Relaxed structures from a DFT study of gaseous ZnClI; name: chloroiodozinc

They can include metastable forms and fragments. An ion may have rearranged or come apart. Learned potentials proposed many of the starting structures.

The cation of ZnClI (1 Cl, 1 I and 1 Zn atoms, charge +1, doublet), relaxed in ωB97X-D3(BJ):
3
pbc="F F F"
Zn 0.152 -0.024 0.051
Cl 2.073 -0.284 0.712
I -2.225 0.308 -0.763

The anion of ZnClI (1 Cl, 1 I and 1 Zn atoms, charge -1, doublet), relaxed in ωB97X-D3(BJ):
3
pbc="F F F"
Zn 0.228 -0.682 -0.459
Cl 1.843 0.107 0.928
I -2.071 0.576 -0.469
